Relaxed structures: C2/m Ni3Sn4(100) on Fddd Sc2Se3(001)

2 cells of Ni3Sn4(100) on 1 of Sc2Se3(001), with [011] along [110]; the film is strained by +4.2% and −4.9% in the plane and +0.6% along its normal. The learned potential PET-MAD placed the film on the substrate, for up to three pairs of terminations. DFT then relaxed up to 6 Å on each side of the interface, with the rest of the substrate held and the rest of the film rigid, and the same atoms of each slab alone.

The interface (12 Ni, 16 Sc, 24 Se and 16 Sn atoms), relaxed in r2SCAN+rVV10:
68
Lattice="6.6451 0 0 2.197 6.2713 0 0 0 48" pbc="T T F"
Se 2.344 1.654 7.189
Se 6.494 4.615 7.187
Sc 4.418 3.141 7.561
Sc 7.741 3.138 9.046
Sc 3.322 0.005 9.055
Se 5.552 1.521 9.195
Se 3.286 4.755 9.198
Se 2.226 1.606 11.005
Se 6.619 4.666 11.005
Sc 4.42 3.136 11.098
Se 5.53 1.603 12.977
Sc 1.099 3.136 12.954
Se 3.312 4.668 12.977
Sc 0 0 14.837
Se 2.2 1.583 14.864
Sc 4.421 3.136 14.891
Se 6.643 4.688 14.864
Se 5.566 1.554 16.75
Sc 1.099 3.136 16.774
Se 3.276 4.718 16.75
Sc 0 0 18.704
Se 2.178 1.582 18.728
Se 6.664 4.689 18.728
Sc 3.322 0 20.587
Se 5.544 1.552 20.615
Sc 1.099 3.136 20.642
Se 3.298 4.719 20.615
Sc 0 0 22.525
Se 2.213 1.532 22.501
Se 6.629 4.739 22.501
Sc 3.334 0.007 24.417
Se 3.328 4.734 24.446
Se 5.533 1.541 24.451
Sc 0.035 0.009 26.348
Se 2.229 1.592 26.329
Sc 4.444 3.161 26.321
Se 6.648 4.695 26.328
Sc 3.337 0.003 28.101
Se 5.494 1.552 28.198
Se 3.341 4.705 28.188
Ni 6.369 2.141 30.21
Ni 4.221 5.325 30.202
Sn 2.037 1.444 30.84
Sn 6.483 4.554 30.838
Sn 2.784 4.306 31.923
Sn 5.005 1.169 31.996
Ni 7.151 2.692 32.6
Ni 4.95 5.843 32.624
Ni 2.944 2.081 33.29
Ni 7.381 5.193 33.291
Sn 0.682 0.446 33.893
Sn 5.091 3.6 33.893
Sn 3.739 0.271 35.022
Sn 1.51 3.403 35.025
Ni 3.836 2.696 35.885
Ni 8.257 5.831 35.885
Sn 6.135 1.971 36.762
Sn 3.911 5.106 36.762
Sn 2.631 1.843 37.939
Sn 7.052 4.978 37.939
Ni 0.321 0.204 38.451
Ni 4.742 3.34 38.451
Ni 7.176 2.71 39.089
Ni 4.952 5.846 39.089
Sn 4.894 1.088 39.974
Sn 2.67 4.224 39.974
Sn 1.267 0.874 40.864
Sn 5.688 4.009 40.864

The strained slab of C2/m Ni3Sn4(100) alone (12 Ni and 16 Sn atoms), relaxed in r2SCAN+rVV10:
28
Lattice="6.6451 0 0 2.197 6.2713 0 0 0 24" pbc="T T F"
Ni 6.467 2.222 6.686
Ni 4.258 5.336 6.686
Sn 2.07 1.444 7.286
Sn 6.519 4.599 7.281
Sn 5.006 1.174 8.316
Sn 2.786 4.303 8.316
Ni 7.197 2.724 9.135
Ni 4.974 5.858 9.135
Ni 2.967 2.079 9.708
Ni 7.39 5.216 9.71
Sn 0.663 0.445 10.3
Sn 5.085 3.581 10.302
Sn 3.761 0.286 11.47
Sn 1.537 3.421 11.47
Ni 3.858 2.711 12.31
Ni 8.279 5.846 12.31
Sn 6.157 1.986 13.187
Sn 3.933 5.121 13.187
Sn 2.653 1.858 14.364
Sn 7.074 4.993 14.364
Ni 0.343 0.219 14.876
Ni 4.764 3.354 14.876
Ni 7.198 2.725 15.514
Ni 4.974 5.861 15.514
Sn 4.916 1.103 16.399
Sn 2.692 4.239 16.399
Sn 1.289 0.888 17.289
Sn 5.71 4.024 17.289

The interface (12 Ni, 16 Sc, 24 Se and 16 Sn atoms), relaxed in r2SCAN+rVV10:
68
Lattice="6.6451 0 0 2.197 6.2713 0 0 0 48" pbc="T T F"
Se 2.344 1.654 7.364
Se 6.494 4.615 7.361
Sc 4.418 3.141 7.735
Sc 3.322 0.005 9.229
Sc 7.741 3.138 9.22
Se 5.552 1.521 9.369
Se 3.286 4.755 9.372
Se 2.226 1.606 11.179
Se 6.619 4.666 11.179
Sc 4.42 3.136 11.272
Sc 1.099 3.136 13.128
Se 5.53 1.603 13.151
Se 3.312 4.668 13.151
Sc 0 0 15.011
Se 2.2 1.583 15.038
Se 6.643 4.688 15.038
Sc 4.421 3.136 15.065
Se 5.566 1.554 16.924
Sc 1.099 3.136 16.948
Se 3.276 4.718 16.924
Sc 0 0 18.879
Se 2.178 1.582 18.902
Se 6.664 4.689 18.902
Sc 3.322 0 20.762
Se 5.544 1.552 20.789
Sc 1.099 3.136 20.816
Se 3.298 4.719 20.789
Sc 0 0 22.699
Se 2.213 1.532 22.675
Se 6.629 4.739 22.675
Sc 5.522 6.271 24.57
Se 5.529 1.527 24.664
Se 3.32 4.734 24.656
Se 2.187 1.615 26.433
Se 6.649 4.644 26.431
Sc 4.405 3.135 26.542
Sc 2.195 6.25 26.567
Sc 3.334 0.003 28.14
Se 5.498 1.551 28.444
Se 3.379 4.733 28.489
Sn 2.169 1.763 30.144
Sn 6.816 4.596 30.142
Ni 4.579 0.889 30.594
Ni 2.534 4.142 30.766
Sn 0.269 0.269 31.667
Sn 4.777 3.294 31.668
Sn 3.499 0.118 32.76
Sn 1.296 3.266 32.831
Ni 5.682 1.665 33.43
Ni 3.466 4.806 33.354
Ni 1.431 0.999 34.116
Ni 5.847 4.145 34.116
Sn 3.614 2.55 34.683
Sn 8.03 5.692 34.683
Sn 6.679 2.372 35.879
Sn 4.455 5.507 35.879
Ni 2.354 1.662 36.687
Ni 6.775 4.797 36.687
Sn 4.675 0.952 37.511
Sn 2.451 4.088 37.511
Sn 1.228 0.865 38.854
Sn 5.649 4.001 38.854
Ni 3.363 2.378 39.199
Ni 7.784 5.514 39.199
Ni 5.713 1.69 39.812
Ni 3.489 4.826 39.812
Sn 3.634 0.212 40.702
Sn 1.41 3.347 40.702

The strained slab of C2/m Ni3Sn4(100) alone (12 Ni and 16 Sn atoms), relaxed in r2SCAN+rVV10:
28
Lattice="6.6451 0 0 2.197 6.2713 0 0 0 24" pbc="T T F"
Sn 2.504 1.766 6.649
Sn 6.927 4.903 6.649
Ni 4.718 0.981 7.579
Ni 2.495 4.115 7.579
Sn 0.479 0.329 8.203
Sn 4.901 3.466 8.203
Sn 3.464 0.09 9.467
Sn 1.24 3.226 9.467
Ni 5.692 1.671 9.962
Ni 3.468 4.806 9.962
Ni 1.406 0.987 10.787
Ni 5.827 4.122 10.786
Sn 3.62 2.558 11.29
Sn 8.041 5.693 11.29
Sn 6.685 2.375 12.505
Sn 4.461 5.511 12.505
Ni 2.36 1.665 13.313
Ni 6.781 4.801 13.313
Sn 4.681 0.955 14.138
Sn 2.457 4.091 14.138
Sn 1.234 0.868 15.48
Sn 5.655 4.004 15.48
Ni 3.369 2.381 15.825
Ni 7.79 5.517 15.825
Ni 5.719 1.693 16.438
Ni 3.495 4.829 16.438
Sn 3.64 0.215 17.328
Sn 1.416 3.351 17.328

The interface (12 Ni, 16 Sc, 24 Se and 16 Sn atoms), relaxed in r2SCAN+rVV10:
68
Lattice="6.6451 0 0 2.197 6.2713 0 0 0 48" pbc="T T F"
Se 2.344 1.654 7.292
Se 6.494 4.615 7.29
Sc 4.418 3.141 7.663
Sc 7.741 3.138 9.148
Sc 3.322 0.005 9.158
Se 5.552 1.521 9.298
Se 3.286 4.755 9.3
Se 2.226 1.606 11.108
Se 6.619 4.666 11.108
Sc 4.42 3.136 11.2
Se 5.53 1.603 13.08
Sc 1.099 3.136 13.056
Se 3.312 4.668 13.08
Sc 0 0 14.939
Se 2.2 1.583 14.966
Sc 4.421 3.136 14.993
Se 6.643 4.688 14.966
Se 5.566 1.554 16.853
Sc 1.099 3.136 16.877
Se 3.276 4.718 16.853
Sc 0 0 18.807
Se 2.178 1.582 18.831
Se 6.664 4.689 18.831
Sc 3.322 0 20.69
Se 5.544 1.552 20.717
Sc 1.099 3.136 20.744
Se 3.298 4.719 20.717
Sc 0 0 22.627
Se 2.213 1.532 22.604
Se 6.629 4.739 22.604
Sc 5.508 6.265 24.514
Se 5.521 1.525 24.554
Se 3.314 4.735 24.568
Se 2.16 1.645 26.347
Sc 4.437 3.127 26.434
Se 6.601 4.72 26.469
Sc 8.803 6.266 26.473
Sc 3.196 0.107 28.159
Se 5.493 1.544 28.303
Se 3.405 4.682 28.389
Sn 2.168 2.31 30.135
Sn 6.932 5.43 30.416
Ni 4.589 4.099 30.644
Ni 6.81 0.784 31.007
Ni 2.65 0.199 31.608
Ni 6.988 3.252 31.662
Sn 4.71 1.855 31.937
Sn 2.634 4.774 32.065
Sn 1.227 1.534 33.302
Sn 5.696 4.719 33.302
Ni 3.58 0.898 34.074
Ni 8.024 3.977 34.12
Sn 5.891 0.147 34.926
Sn 3.71 3.299 34.926
Sn 6.761 3.111 36.113
Sn 4.537 6.246 36.113
Ni 4.528 1.53 36.675
Ni 2.304 4.666 36.675
Ni 6.919 0.867 37.397
Ni 4.695 4.002 37.397
Sn 2.48 2.434 37.972
Sn 6.901 5.569 37.972
Sn 5.462 2.191 39.218
Sn 3.238 5.327 39.218
Ni 1.194 1.523 39.821
Ni 5.615 4.659 39.821
Sn 3.381 0.717 40.762
Sn 7.802 3.853 40.762

The strained slab of C2/m Ni3Sn4(100) alone (12 Ni and 16 Sn atoms), relaxed in r2SCAN+rVV10:
28
Lattice="6.6451 0 0 2.197 6.2713 0 0 0 24" pbc="T T F"
Sn 2.349 2.319 6.719
Sn 6.759 5.447 6.713
Ni 6.909 0.839 7.549
Ni 4.673 3.969 7.549
Ni 2.6 0.14 8.168
Ni 7.019 3.276 8.168
Sn 4.749 1.659 8.514
Sn 2.518 4.801 8.515
Sn 1.269 1.554 9.858
Sn 5.688 4.687 9.857
Ni 3.6 0.849 10.675
Ni 8.02 3.986 10.676
Sn 5.93 0.147 11.476
Sn 3.705 3.281 11.476
Sn 6.766 3.094 12.678
Sn 4.542 6.23 12.678
Ni 4.533 1.513 13.24
Ni 2.309 4.649 13.24
Ni 6.924 0.85 13.961
Ni 4.7 3.985 13.961
Sn 2.485 2.417 14.537
Sn 6.906 5.553 14.537
Sn 5.467 2.174 15.783
Sn 3.243 5.31 15.783
Ni 1.199 1.506 16.386
Ni 5.62 4.642 16.386
Sn 3.386 0.701 17.327
Sn 7.807 3.836 17.327
